Relaxed surfaces of FeCoSn2 (P2/m)

Miller indices refer to the conventional cell with roughly a = 5.2 Å, b = 4.3 Å, c = 9.4 Å, beta = 90.4°. A slab's termination, or an adsorbate's site, needn't be the most stable one. Unless it was free, the lattice is the bulk crystal's, which may come from another functional.

A (010) slab (6 Co, 6 Fe and 12 Sn atoms, net moment 0.3 μB), relaxed in r2SCAN with the first 12 atoms held:
24
Lattice="5.1763 0 0 -0.3463 9.4082 0 0 0 20.8198" pbc="T T F"
Sn 3.703 3.914 5.798
Sn 1.127 5.494 5.798
Sn 3.869 0.856 5.854
Sn 0.961 8.552 5.854
Fe 0 0 8.07
Fe 2.588 0 8.07
Sn 1.313 2.353 8.07
Co 3.923 2.406 8.07
Fe -0.173 4.704 8.07
Co 2.415 4.704 8.07
Co 0.907 7.002 8.07
Sn 3.517 7.055 8.07
Sn 3.696 3.896 10.228
Sn 1.134 5.513 10.228
Sn 3.886 0.858 10.261
Sn 0.944 8.551 10.261
Co 3.776 2.511 12.34
Co 1.054 6.898 12.34
Co 2.415 4.704 12.364
Fe 0 0 12.493
Fe 2.588 0 12.511
Fe -0.173 4.704 12.481
Sn 1.202 2.366 12.899
Sn 3.628 7.042 12.899

A (010) slab (6 Co, 6 Fe and 12 Sn atoms, net moment 0.3 μB), relaxed in r2SCAN with the first 12 atoms held:
24
Lattice="5.1763 0 0 -0.3463 9.4082 0 0 0 20.8198" pbc="T T F"
Sn 1.2 2.362 5.411
Sn 3.63 7.046 5.411
Fe 0 0 5.841
Fe 2.588 0 5.817
Fe -0.173 4.704 5.823
Co 2.415 4.704 5.935
Co 3.776 2.5 5.971
Co 1.054 6.909 5.971
Sn 3.88 0.866 8.07
Sn 3.688 3.895 8.07
Sn 1.143 5.513 8.07
Sn 0.95 8.542 8.07
Fe 0 0 10.238
Fe 2.588 0 10.231
Co 3.915 2.414 10.236
Fe -0.173 4.704 10.246
Co 2.415 4.704 10.244
Co 0.915 6.994 10.236
Sn 1.31 2.368 10.31
Sn 3.52 7.04 10.31
Sn 3.867 0.855 12.455
Sn 3.703 3.914 12.525
Sn 1.127 5.494 12.525
Sn 0.963 8.553 12.455

A (010) slab with H added as an adsorbate (12 Co, 12 Fe, 1 H and 24 Sn atoms, net moment 0.8 μB), relaxed in r2SCAN with the first 24 atoms held:
49
Lattice="-10.3527 0 0 -4.83 -9.4082 0 0 0 20.8198" pbc="T T F"
Sn -11.48 -5.494 5.798
Sn -6.304 -5.494 5.798
Sn -8.879 -3.914 5.798
Sn -3.703 -3.914 5.798
Sn -11.313 -8.552 5.854
Sn -6.137 -8.552 5.854
Sn -9.046 -0.856 5.854
Sn -3.869 -0.856 5.854
Sn -13.87 -7.055 8.07
Sn -8.694 -7.055 8.07
Co -11.26 -7.002 8.07
Co -6.083 -7.002 8.07
Fe -10.18 -4.704 8.07
Co -7.591 -4.704 8.07
Fe -5.003 -4.704 8.07
Co -2.415 -4.704 8.07
Co -9.099 -2.406 8.07
Sn -6.489 -2.353 8.07
Co -3.923 -2.406 8.07
Sn -1.313 -2.353 8.07
Fe -7.765 0 8.07
Fe -5.176 0 8.07
Fe -2.588 0 8.07
Fe 0 0 8.07
Sn -11.492 -5.516 10.228
Sn -6.307 -5.506 10.226
Sn -8.876 -3.896 10.221
Sn -3.695 -3.88 10.248
Sn -3.886 -0.866 10.214
Sn -11.281 -8.558 10.277
Sn -6.132 -8.553 10.273
Sn -9.061 -0.851 10.26
Co -11.387 -6.911 12.344
Co -6.239 -6.885 12.347
Co -8.966 -2.506 12.322
Co -7.596 -4.702 12.353
Co -2.421 -4.7 12.356
Co -3.785 -2.443 12.416
Fe -15.164 -9.401 12.502
Fe -12.612 -9.402 12.517
Fe -10.193 -4.699 12.465
Fe -4.997 -4.702 12.492
Fe -5.14 -0.029 12.486
Fe -2.605 -0.011 12.495
Sn -11.534 -2.366 12.848
Sn -6.425 -2.378 12.843
Sn -8.807 -7.018 12.877
Sn -3.619 -7.033 12.912
H -3.866 -0.937 13.358

A (010) slab with H added as an adsorbate (12 Co, 12 Fe, 1 H and 24 Sn atoms, net moment 0.4 μB), relaxed in r2SCAN with the first 24 atoms held:
49
Lattice="-10.3527 0 0 -4.83 -9.4082 0 0 0 20.8198" pbc="T T F"
Sn -11.48 -5.494 5.798
Sn -6.304 -5.494 5.798
Sn -8.879 -3.914 5.798
Sn -3.703 -3.914 5.798
Sn -11.313 -8.552 5.854
Sn -6.137 -8.552 5.854
Sn -9.046 -0.856 5.854
Sn -3.869 -0.856 5.854
Sn -13.87 -7.055 8.07
Sn -8.694 -7.055 8.07
Co -11.26 -7.002 8.07
Co -6.083 -7.002 8.07
Fe -10.18 -4.704 8.07
Co -7.591 -4.704 8.07
Fe -5.003 -4.704 8.07
Co -2.415 -4.704 8.07
Co -9.099 -2.406 8.07
Sn -6.489 -2.353 8.07
Co -3.923 -2.406 8.07
Sn -1.313 -2.353 8.07
Fe -7.765 0 8.07
Fe -5.176 0 8.07
Fe -2.588 0 8.07
Fe 0 0 8.07
Sn -11.499 -5.512 10.237
Sn -6.307 -5.504 10.229
Sn -8.882 -3.902 10.224
Sn -3.691 -3.882 10.225
Sn -11.298 -8.552 10.258
Sn -6.118 -8.544 10.258
Sn -9.059 -0.859 10.255
Sn -3.88 -0.854 10.258
Co -11.392 -6.914 12.348
Co -6.235 -6.891 12.342
Co -8.956 -2.511 12.329
Co -3.775 -2.479 12.348
Co -7.599 -4.692 12.362
Co -2.421 -4.688 12.416
Fe -15.177 -9.401 12.476
Fe -12.594 -9.404 12.502
Fe -10.195 -4.7 12.481
Fe -5.016 -4.71 12.467
Fe -5.163 -0.015 12.491
Fe -2.604 -0.006 12.505
Sn -3.636 -7.063 12.883
Sn -8.806 -7.04 12.894
Sn -6.395 -2.356 12.886
Sn -11.539 -2.339 12.858
H -3.642 -3.858 13.325

A (010) slab with O added as an adsorbate (12 Co, 12 Fe, 1 O and 24 Sn atoms, net moment 0.2 μB), relaxed in r2SCAN with the first 24 atoms held:
49
Lattice="-10.3527 0 0 -4.83 -9.4082 0 0 0 20.8198" pbc="T T F"
Sn -11.48 -5.494 5.798
Sn -6.304 -5.494 5.798
Sn -8.879 -3.914 5.798
Sn -3.703 -3.914 5.798
Sn -11.313 -8.552 5.854
Sn -6.137 -8.552 5.854
Sn -9.046 -0.856 5.854
Sn -3.869 -0.856 5.854
Sn -13.87 -7.055 8.07
Sn -8.694 -7.055 8.07
Co -11.26 -7.002 8.07
Co -6.083 -7.002 8.07
Fe -10.18 -4.704 8.07
Co -7.591 -4.704 8.07
Fe -5.003 -4.704 8.07
Co -2.415 -4.704 8.07
Co -9.099 -2.406 8.07
Sn -6.489 -2.353 8.07
Co -3.923 -2.406 8.07
Sn -1.313 -2.353 8.07
Fe -7.765 0 8.07
Fe -5.176 0 8.07
Fe -2.588 0 8.07
Fe 0 0 8.07
Sn -11.47 -5.506 10.223
Sn -6.321 -5.525 10.225
Sn -3.697 -3.907 10.211
Sn -9.061 -0.85 10.228
Sn -11.291 -8.555 10.285
Sn -6.135 -8.567 10.28
Sn -8.866 -3.871 10.255
Sn -3.887 -0.859 10.268
Co -11.392 -6.886 12.342
Co -6.21 -6.929 12.332
Co -12.771 -4.713 12.337
Co -3.803 -2.506 12.295
Co -7.579 -4.72 12.356
Fe -5.014 -4.711 12.439
Fe -12.623 -9.397 12.534
Fe -10.164 -4.701 12.503
Co -8.991 -2.419 12.454
Fe -10.349 -0.017 12.514
Fe -5.196 -0.005 12.545
Fe -2.575 -0.032 12.561
Sn -3.633 -6.992 12.803
Sn -6.318 -2.4 12.815
Sn -8.772 -7.03 12.882
Sn -1.317 -2.419 12.868
O -9.049 -0.889 13.592

A (010) slab (12 Co, 12 Fe and 24 Sn atoms, net moment 0.6 μB), relaxed in r2SCAN with the first 24 atoms held:
48
Lattice="-10.3527 0 0 -4.83 -9.4082 0 0 0 20.8198" pbc="T T F"
Sn -11.48 -5.494 5.798
Sn -6.304 -5.494 5.798
Sn -8.879 -3.914 5.798
Sn -3.703 -3.914 5.798
Sn -11.313 -8.552 5.854
Sn -6.137 -8.552 5.854
Sn -9.046 -0.856 5.854
Sn -3.869 -0.856 5.854
Sn -13.87 -7.055 8.07
Sn -8.694 -7.055 8.07
Co -11.26 -7.002 8.07
Co -6.083 -7.002 8.07
Fe -10.18 -4.704 8.07
Co -7.591 -4.704 8.07
Fe -5.003 -4.704 8.07
Co -2.415 -4.704 8.07
Co -9.099 -2.406 8.07
Sn -6.489 -2.353 8.07
Co -3.923 -2.406 8.07
Sn -1.313 -2.353 8.07
Fe -7.765 0 8.07
Fe -5.176 0 8.07
Fe -2.588 0 8.07
Fe 0 0 8.07
Sn -11.486 -5.512 10.228
Sn -6.31 -5.512 10.228
Sn -8.872 -3.896 10.227
Sn -3.696 -3.896 10.228
Sn -11.297 -8.55 10.261
Sn -6.122 -8.55 10.26
Sn -9.062 -0.858 10.261
Sn -3.886 -0.858 10.261
Co -11.409 -6.899 12.339
Co -6.232 -6.897 12.339
Co -8.957 -2.509 12.339
Co -3.777 -2.509 12.34
Co -7.592 -4.705 12.364
Co -2.416 -4.705 12.363
Fe -12.597 -9.407 12.51
Fe -10.009 -9.406 12.491
Fe -4.833 -9.406 12.491
Fe -10.179 -4.701 12.481
Fe -5.003 -4.699 12.481
Fe -2.592 0 12.511
Sn -8.807 -7.041 12.899
Sn -3.631 -7.039 12.9
Sn -11.557 -2.365 12.903
Sn -6.382 -2.363 12.898
